Relaxed structures: I4/mmm In(101) on P6/mmm ThIr5(10-10)

10 cells of In(101) on 4 of ThIr5(10-10), with [31-3] along [0001]; the film is strained by +0.8% and −4.7% in the plane and +3.5% along its normal. The learned potential PET-MAD placed the film on the substrate, for up to three pairs of terminations. DFT then relaxed up to 6 Å on each side of the interface, with the rest of the substrate held and the rest of the film rigid, and the same atoms of each slab alone.

The interface (In50Ir60Th12), relaxed in r2SCAN+rVV10:
122
Lattice="-8.6655 0 0 -4.3327 -10.5621 0 0 0 38.4" pbc="T T F"
Ir -10.835 -10.411 6.685
Ir -6.502 -10.411 6.685
Ir -6.502 -5.13 6.685
Ir -2.169 -5.13 6.685
Th -8.704 -8.16 6.935
Th -4.371 -8.16 6.935
Th -8.703 -2.879 6.935
Th -4.371 -2.879 6.935
Ir -8.669 -5.481 8.104
Ir -4.336 -5.481 8.104
Ir -8.669 -0.2 8.104
Ir -4.336 -0.2 8.104
Ir -10.84 -6.885 8.71
Ir -6.508 -6.885 8.71
Ir -6.508 -1.604 8.71
Ir -2.175 -1.604 8.71
Ir -10.841 -9.545 9.145
Ir -6.508 -9.545 9.145
Ir -6.508 -4.264 9.145
Ir -2.176 -4.264 9.145
Ir -8.669 -8.033 9.771
Ir -4.336 -8.033 9.771
Ir -8.669 -2.751 9.771
Ir -4.336 -2.751 9.771
Ir -10.839 -7.879 11.196
Ir -6.507 -7.879 11.196
Ir -6.507 -2.598 11.196
Ir -2.174 -2.598 11.196
Th -8.723 -5.343 11.284
Th -4.39 -5.343 11.284
Th -4.39 -0.062 11.284
Th -0.057 -0.062 11.284
Ir -8.665 -7.922 12.735
Ir -4.333 -7.922 12.735
Ir -8.665 -2.64 12.735
Ir -4.333 -2.64 12.735
Ir -10.832 -9.242 13.498
Ir -6.499 -9.242 13.498
Ir -10.832 -6.601 13.498
Ir -6.499 -6.601 13.498
Ir -6.499 -3.961 13.498
Ir -2.166 -3.961 13.498
Ir -6.499 -1.32 13.498
Ir -2.166 -1.32 13.498
Ir -8.662 -5.267 14.223
Ir -8.663 -0.028 14.174
Ir -4.341 -5.314 14.445
Ir -4.323 -0.008 14.475
Ir -10.987 -10.55 15.822
Th -4.335 -8.111 15.763
Th -8.599 -7.825 15.769
Ir -10.749 -5.21 15.762
Ir -6.599 -5.223 15.814
Th -4.377 -2.72 15.798
Th -8.678 -2.576 15.773
Ir -6.307 -10.559 15.857
Ir -8.646 -10.556 17.052
Ir -4.341 -5.606 17.175
Ir -8.684 -5.062 17.47
Ir -8.645 -0.065 17.684
Ir -10.669 -6.761 17.782
Ir -6.642 -6.741 17.925
Ir -2.292 -1.481 17.947
Ir -6.397 -1.448 17.933
Ir -2.403 -4.048 18.049
Ir -10.72 -9.291 18.104
Ir -6.342 -4 18.104
Ir -6.553 -9.326 18.191
Ir -4.266 -7.772 18.803
Ir -8.706 -2.735 18.784
Ir -8.668 -7.777 19.252
Ir -4.336 -2.562 19.263
In -8.69 -10.441 19.805
In -4.773 -5.183 19.986
In -7.941 -5.194 20.154
In -1.169 -0.529 20.253
In -10.889 -6.524 20.44
In -11.707 -9.506 20.618
In -6.886 -2.07 20.621
In -6.172 -8.017 20.655
In -1.892 -3.527 20.658
In -8.856 -8.105 22.045
In -4.207 -2.208 21.984
In -5.084 -4.788 23.13
In -8.01 -5.393 23.288
In -1.439 -0.342 23.283
In -11.222 -6.373 23.396
In -5.81 -7.759 23.534
In -1.614 -3.383 23.538
In -11.719 -9.428 23.598
In -7.224 -2.188 23.578
In -8.823 -10.493 23.777
In -7.13 -10.081 26.271
In -10.163 -9.024 26.271
In -4.531 -7.968 26.271
In -7.564 -6.912 26.271
In -10.597 -5.856 26.271
In -4.964 -4.8 26.271
In -7.997 -3.744 26.271
In -2.364 -2.687 26.271
In -5.397 -1.631 26.271
In -8.43 -0.575 26.271
In -5.274 -9.743 29.019
In -8.307 -8.687 29.019
In -11.339 -7.631 29.019
In -5.707 -6.575 29.019
In -8.74 -5.518 29.019
In -3.107 -4.462 29.019
In -6.14 -3.406 29.019
In -9.173 -2.35 29.019
In -3.541 -1.294 29.019
In -6.573 -0.237 29.019
In -9.056 -10.436 31.785
In -12.089 -9.38 31.785
In -6.456 -8.324 31.785
In -9.489 -7.268 31.785
In -3.856 -6.211 31.785
In -6.889 -5.155 31.785
In -9.922 -4.099 31.785
In -4.29 -3.043 31.785
In -7.323 -1.987 31.785
In -1.69 -0.93 31.785

The strained slab of I4/mmm In(101) alone (In50), relaxed in r2SCAN+rVV10:
50
Lattice="-8.6655 0 0 -4.3327 -10.5621 0 0 0 25.6" pbc="T T F"
In -5.083 -9.566 7.309
In -8.114 -8.511 7.309
In -11.145 -7.454 7.313
In -5.511 -6.397 7.311
In -8.545 -5.342 7.309
In -2.914 -4.285 7.311
In -5.95 -3.228 7.313
In -8.985 -2.172 7.31
In -3.353 -1.117 7.309
In -6.385 -0.06 7.313
In -9.039 -10.31 10.045
In -12.072 -9.253 10.045
In -6.437 -8.2 10.044
In -9.467 -7.143 10.045
In -3.835 -6.084 10.046
In -6.868 -5.031 10.045
In -9.901 -3.974 10.045
In -4.27 -2.916 10.045
In -7.305 -1.861 10.045
In -1.673 -0.806 10.044
In -7.086 -10.006 12.79
In -10.119 -8.95 12.79
In -4.487 -7.894 12.79
In -7.519 -6.838 12.79
In -10.552 -5.782 12.79
In -4.92 -4.725 12.79
In -7.953 -3.669 12.79
In -2.32 -2.613 12.79
In -5.353 -1.557 12.79
In -8.386 -0.5 12.79
In -5.229 -9.669 15.538
In -8.262 -8.613 15.538
In -11.295 -7.556 15.538
In -5.663 -6.5 15.538
In -8.696 -5.444 15.538
In -3.063 -4.388 15.538
In -6.096 -3.332 15.538
In -9.129 -2.275 15.538
In -3.496 -1.219 15.538
In -6.529 -0.163 15.538
In -9.011 -10.362 18.303
In -12.044 -9.306 18.303
In -6.412 -8.249 18.303
In -9.445 -7.193 18.303
In -3.812 -6.137 18.303
In -6.845 -5.081 18.303
In -9.878 -4.025 18.303
In -4.245 -2.968 18.303
In -7.278 -1.912 18.303
In -1.646 -0.856 18.303

The interface (In50Ir60Th12), relaxed in r2SCAN+rVV10:
122
Lattice="-8.6655 0 0 -4.3327 -10.5621 0 0 0 38.4" pbc="T T F"
Ir -8.665 -5.293 6.63
Ir -4.333 -5.293 6.63
Ir -8.665 -0.012 6.63
Ir -4.333 -0.012 6.63
Ir -10.831 -9.318 7.112
Ir -6.498 -9.318 7.112
Ir -10.831 -6.543 7.11
Ir -6.498 -6.543 7.11
Ir -6.498 -4.037 7.112
Ir -2.165 -4.037 7.112
Ir -6.498 -1.262 7.11
Ir -2.165 -1.262 7.11
Ir -8.666 -7.933 7.278
Ir -4.333 -7.933 7.278
Ir -8.666 -2.652 7.278
Ir -4.333 -2.652 7.278
Ir -10.832 -7.924 9.262
Ir -6.499 -7.924 9.262
Ir -6.499 -2.642 9.262
Ir -2.166 -2.642 9.262
Th -8.685 -5.288 9.429
Th -4.352 -5.288 9.429
Th -4.352 -0.007 9.429
Th -0.019 -0.007 9.429
Ir -8.663 -7.925 10.778
Ir -4.33 -7.925 10.778
Ir -8.663 -2.644 10.778
Ir -4.33 -2.644 10.778
Ir -10.832 -9.242 11.573
Ir -6.499 -9.242 11.573
Ir -10.832 -6.601 11.573
Ir -6.499 -6.601 11.573
Ir -6.499 -3.961 11.573
Ir -2.166 -3.961 11.573
Ir -6.499 -1.32 11.573
Ir -2.166 -1.32 11.573
Ir -8.665 -5.281 12.336
Ir -4.333 -5.281 12.336
Ir -4.333 0 12.336
Ir 0 0 12.336
Th -8.671 -7.902 13.834
Th -4.333 -2.67 13.821
Ir -6.457 -10.511 13.867
Th -4.331 -7.905 13.884
Ir -10.831 -5.32 13.925
Ir -6.509 -5.286 13.914
Th -8.662 -2.67 13.856
Ir -6.543 -0.003 13.86
Ir -8.665 -10.56 15.166
Ir -4.336 -10.538 15.349
Ir -8.667 -5.356 15.35
Ir -4.337 -5.252 15.323
Ir -6.479 -1.374 16.092
Ir -2.19 -1.371 16.075
Ir -10.789 -9.246 16.151
Ir -6.523 -9.231 16.216
Ir -6.436 -6.629 16.221
Ir -2.153 -3.976 16.234
Ir -10.888 -6.631 16.315
Ir -6.537 -3.987 16.302
Ir -8.672 -7.856 17.008
Ir -4.34 -2.726 16.968
Ir -8.69 -2.64 16.954
Ir -4.316 -8.023 17.073
Th -4.293 -0.041 17.962
Th -4.324 -5.344 18.182
Th -8.7 -5.233 18.174
Th -8.677 -0.131 18.164
Ir -6.51 -2.467 18.519
Ir -2.21 -2.498 18.535
Ir -10.784 -8.184 18.614
Ir -6.517 -7.859 18.571
In -4.422 -8.126 20.255
In -4.572 -2.623 20.327
In -10.634 -10.491 20.496
In -8.326 -8.563 20.494
In -2.316 -0.655 20.64
In -6.739 -6.079 20.737
In -10.552 -6.709 20.847
In -1.888 -3.862 20.82
In -7.811 -2.917 20.769
In -4.325 -10.399 22.246
In -4.389 -5.153 22.237
In -10.119 -10.052 23.506
In -7.392 -8.419 23.487
In -5.083 -2.525 23.524
In -4.37 -7.8 23.621
In -7.342 -5.272 23.605
In -10.089 -6.935 23.721
In -2.544 -0.852 23.671
In -2.062 -3.949 23.79
In -8.153 -2.295 23.769
In -8.099 -10.371 26.406
In -11.132 -9.315 26.406
In -5.499 -8.259 26.406
In -8.532 -7.203 26.406
In -2.9 -6.147 26.406
In -5.933 -5.09 26.406
In -8.966 -4.034 26.406
In -3.333 -2.978 26.406
In -6.366 -1.922 26.406
In -0.733 -0.866 26.406
In -6.242 -10.034 29.154
In -9.275 -8.978 29.154
In -3.643 -7.921 29.154
In -6.676 -6.865 29.154
In -9.709 -5.809 29.154
In -4.076 -4.753 29.154
In -7.109 -3.697 29.154
In -1.476 -2.64 29.154
In -4.509 -1.584 29.154
In -7.542 -0.528 29.154
In -4.392 -9.671 31.919
In -7.425 -8.614 31.919
In -10.458 -7.558 31.919
In -4.825 -6.502 31.919
In -7.858 -5.446 31.919
In -2.225 -4.39 31.919
In -5.258 -3.333 31.919
In -8.291 -2.277 31.919
In -2.659 -1.221 31.919
In -5.691 -0.165 31.919
